Relaxed surfaces of AlCo8Si4 (R-3m)

Miller indices refer to the conventional cell with roughly a = 3.9 Å, c = 31.0 Å. A slab's termination, or an adsorbate's site, needn't be the most stable one. Unless it was free, the lattice is the bulk crystal's, which may come from another functional.

A (1 0 -1 13) slab (6 Al, 48 Co and 24 Si atoms, net moment 32.8 μB), relaxed in PBEsol:
78
Lattice="3.8916 0 0 -1.9458 17.9359 0 0 0 24.0261" pbc="T T F"
Al 1.946 12.408 6.859
Si 0 0.102 7.022
Si 1.946 9.681 7.021
Co 0 2.847 7.13
Si 1.946 6.974 7.054
Si 1.946 15.187 7.073
Co 1.946 4.121 7.151
Co 0 5.624 7.203
Co 0 8.335 7.237
Co 0 10.949 7.242
Co 0 13.873 7.182
Co 0 16.605 7.217
Co 1.946 1.298 7.308
Co 1.946 5.633 8.92
Si 1.946 2.84 9.001
Co 1.946 8.356 9.023
Si 0 12.437 8.96
Co 0 1.414 9.12
Si 0 9.663 9.105
Co 1.946 11.07 9.099
Al 0 15.17 9.078
Co 1.946 16.595 9.077
Si 0 17.906 9.12
Co 0 4.121 9.194
Co 0 6.852 9.213
Co 1.946 13.743 9.151
Co 0 8.388 10.947
Co 0 11.122 10.904
Co 1.946 1.43 10.971
Co 1.946 4.151 11.023
Si 0 5.552 11.039
Co 0 13.777 11.032
Si 1.946 15.174 10.997
Al 1.946 17.93 11.05
Si 0 2.741 11.074
Co 1.946 6.822 11.134
Co 1.946 9.595 11.14
Si 1.946 12.387 11.06
Co 0 16.497 11.088
Co 0 4.183 12.938
Co 1.946 11.085 12.886
Co 1.946 13.858 12.892
Si 1.946 0.003 12.952
Al 1.946 2.75 12.976
Si 1.946 5.506 13.029
Co 0 6.903 12.995
Si 1.946 8.293 12.967
Si 0 15.128 12.987
Co 1.946 16.529 13.003
Co 0 1.314 13.055
Co 0 9.558 13.122
Co 0 12.292 13.079
Co 0 13.828 14.813
Co 0 16.559 14.832
Co 1.946 1.33 14.906
Si 0 2.774 14.906
Co 1.946 4.085 14.949
Al 0 5.51 14.948
Co 1.946 6.937 14.876
Co 1.946 9.61 14.927
Si 0 11.017 14.921
Co 1.946 12.324 15.003
Si 1.946 17.84 15.025
Si 0 8.243 15.066
Co 1.946 15.047 15.106
Co 0 1.447 16.718
Co 0 4.075 16.81
Co 0 6.807 16.844
Co 0 9.731 16.785
Co 0 12.345 16.789
Co 0 15.056 16.823
Co 1.946 16.559 16.876
Co 0 17.833 16.896
Si 1.946 2.642 17.004
Si 1.946 5.494 16.954
Si 1.946 10.999 17.005
Si 1.946 13.707 16.972
Al 1.946 8.272 17.167

A (11-20) slab (6 Al, 48 Co and 24 Si atoms, net moment 31.5 μB), relaxed in PBEsol:
78
Lattice="6.7404 0 0 2.2468 10.4122 0 0 0 23.7489" pbc="T T F"
Al 0 0 6.715
Si 4.518 1.543 6.926
Si 4.469 8.869 6.926
Si 2.161 3.212 6.981
Co 6.728 4.89 7.036
Co 2.259 5.522 7.036
Si 6.826 7.2 6.981
Co 2.295 0.847 7.063
Co 6.707 2.406 7.147
Co 4.451 3.906 7.111
Co 4.537 6.506 7.111
Co 2.28 8.006 7.147
Co 6.692 9.565 7.063
Al 3.37 0 8.944
Si 1.133 1.551 8.908
Co 3.349 4.958 8.947
Co 5.638 5.454 8.947
Si 7.854 8.861 8.908
Co 5.63 0.833 8.979
Co 3.369 2.411 9.002
Si 5.608 3.204 8.968
Co 1.123 3.886 8.996
Co 7.864 6.526 8.996
Si 3.379 7.209 8.968
Co 5.618 8.001 9.002
Co 3.357 9.579 8.979
Al 0 0 10.911
Co 2.235 0.867 10.901
Si 4.498 1.561 10.889
Co 6.743 2.398 10.916
Si 2.252 3.237 10.908
Co 4.502 3.873 10.897
Co 6.747 4.942 10.915
Co 2.241 5.47 10.915
Co 4.486 6.539 10.897
Si 6.735 7.175 10.908
Co 2.244 8.014 10.916
Si 4.49 8.851 10.889
Co 6.752 9.546 10.901
Al 3.37 0 12.838
Co 5.605 0.867 12.848
Co 3.373 2.398 12.833
Si 5.623 3.237 12.841
Co 3.376 4.942 12.834
Co 5.611 5.47 12.834
Si 3.365 7.175 12.841
Co 5.614 8.014 12.833
Co 3.382 9.546 12.848
Si 1.127 1.561 12.86
Co 1.131 3.873 12.852
Co 7.856 6.539 12.852
Si 7.86 8.851 12.86
Co 6.739 2.411 14.747
Co 2.248 8.001 14.747
Al 0 0 14.805
Co 2.26 0.833 14.77
Si 4.504 1.551 14.841
Si 2.238 3.204 14.781
Co 4.493 3.886 14.753
Co 6.719 4.958 14.802
Co 2.268 5.454 14.802
Co 4.494 6.526 14.753
Si 6.749 7.209 14.781
Si 4.484 8.861 14.841
Co 6.727 9.579 14.77
Co 3.337 2.406 16.602
Co 1.08 3.906 16.638
Co 7.907 6.506 16.638
Co 5.65 8.006 16.602
Co 5.666 0.847 16.686
Co 3.358 4.89 16.713
Co 5.63 5.522 16.713
Co 3.322 9.565 16.686
Si 1.148 1.543 16.823
Si 5.531 3.212 16.768
Si 3.456 7.2 16.768
Si 7.839 8.869 16.823
Al 3.37 0 17.034

A (1 0 -1 10) slab (5 Al, 40 Co and 20 Si atoms, net moment 25.5 μB), relaxed in PBEsol:
65
Lattice="3.8916 0 0 0 15.3172 0 0 0 25.1473" pbc="T T F"
Co 1.946 10.204 7.142
Co 0 11.577 7.347
Si 1.946 12.899 7.273
Si 1.946 0.257 7.528
Co 0 14.224 7.581
Al 1.946 2.955 7.727
Co 0 1.483 7.921
Co 0 4.339 8.257
Si 1.946 5.626 8.286
Si 1.946 8.345 8.53
Co 0 6.97 8.613
Co 0 9.592 8.839
Co 1.946 11.321 9.023
Co 0 12.575 9.436
Co 1.946 14.03 9.366
Si 0 15.28 9.6
Co 1.946 1.355 9.78
Si 0 2.715 9.836
Co 1.946 3.988 10.194
Al 0 5.39 10.321
Co 1.946 6.802 10.457
Si 0 8.103 10.625
Co 1.946 9.499 10.775
Si 0 10.868 10.859
Co 1.946 12.187 11.271
Co 0 13.795 11.315
Co 0 1.157 11.56
Co 1.946 14.946 11.618
Si 1.946 2.393 11.891
Co 0 3.787 12.077
Si 1.946 5.181 12.217
Co 0 6.475 12.493
Al 1.946 7.902 12.574
Co 0 9.329 12.654
Si 1.946 10.623 12.931
Co 0 12.017 13.07
Si 1.946 13.41 13.256
Co 1.946 0.858 13.529
Co 0 14.647 13.588
Co 0 2.009 13.832
Co 1.946 3.616 13.876
Si 0 4.935 14.288
Co 1.946 6.305 14.373
Si 0 7.701 14.522
Co 1.946 9.001 14.691
Al 0 10.414 14.826
Co 1.946 11.816 14.953
Si 0 13.088 15.311
Co 1.946 14.449 15.368
Si 0 0.523 15.547
Co 0 3.229 15.711
Co 1.946 1.774 15.781
Co 1.946 4.483 16.125
Co 0 6.212 16.308
Co 0 8.833 16.534
Si 1.946 7.459 16.617
Si 1.946 10.178 16.861
Co 0 11.465 16.89
Co 0 14.32 17.226
Al 1.946 12.849 17.42
Si 1.946 0.229 17.62
Co 0 1.58 17.567
Co 0 4.227 17.801
Si 1.946 2.905 17.874
Co 1.946 5.6 18.005

A (0001) slab (1 Al, 8 Co and 4 Si atoms, net moment 4.7 μB), relaxed in PBEsol with the first 5 atoms held:
13
Lattice="3.8916 0 0 -1.9458 3.3702 0 0 0 23.5562" pbc="T T F"
Si 0 2.247 10.252
Co 1.946 1.123 10.878
Co 0 0 11.953
Co 0 2.247 12.479
Co 1.946 1.123 13.555
Al 0 0 6.983
Co 0 2.247 7.984
Si 1.946 1.123 8.484
Co 0 0 9.443
Si 0 0 14.183
Co 0 2.247 15.023
Si 1.946 1.123 15.913
Co 0 0 16.359
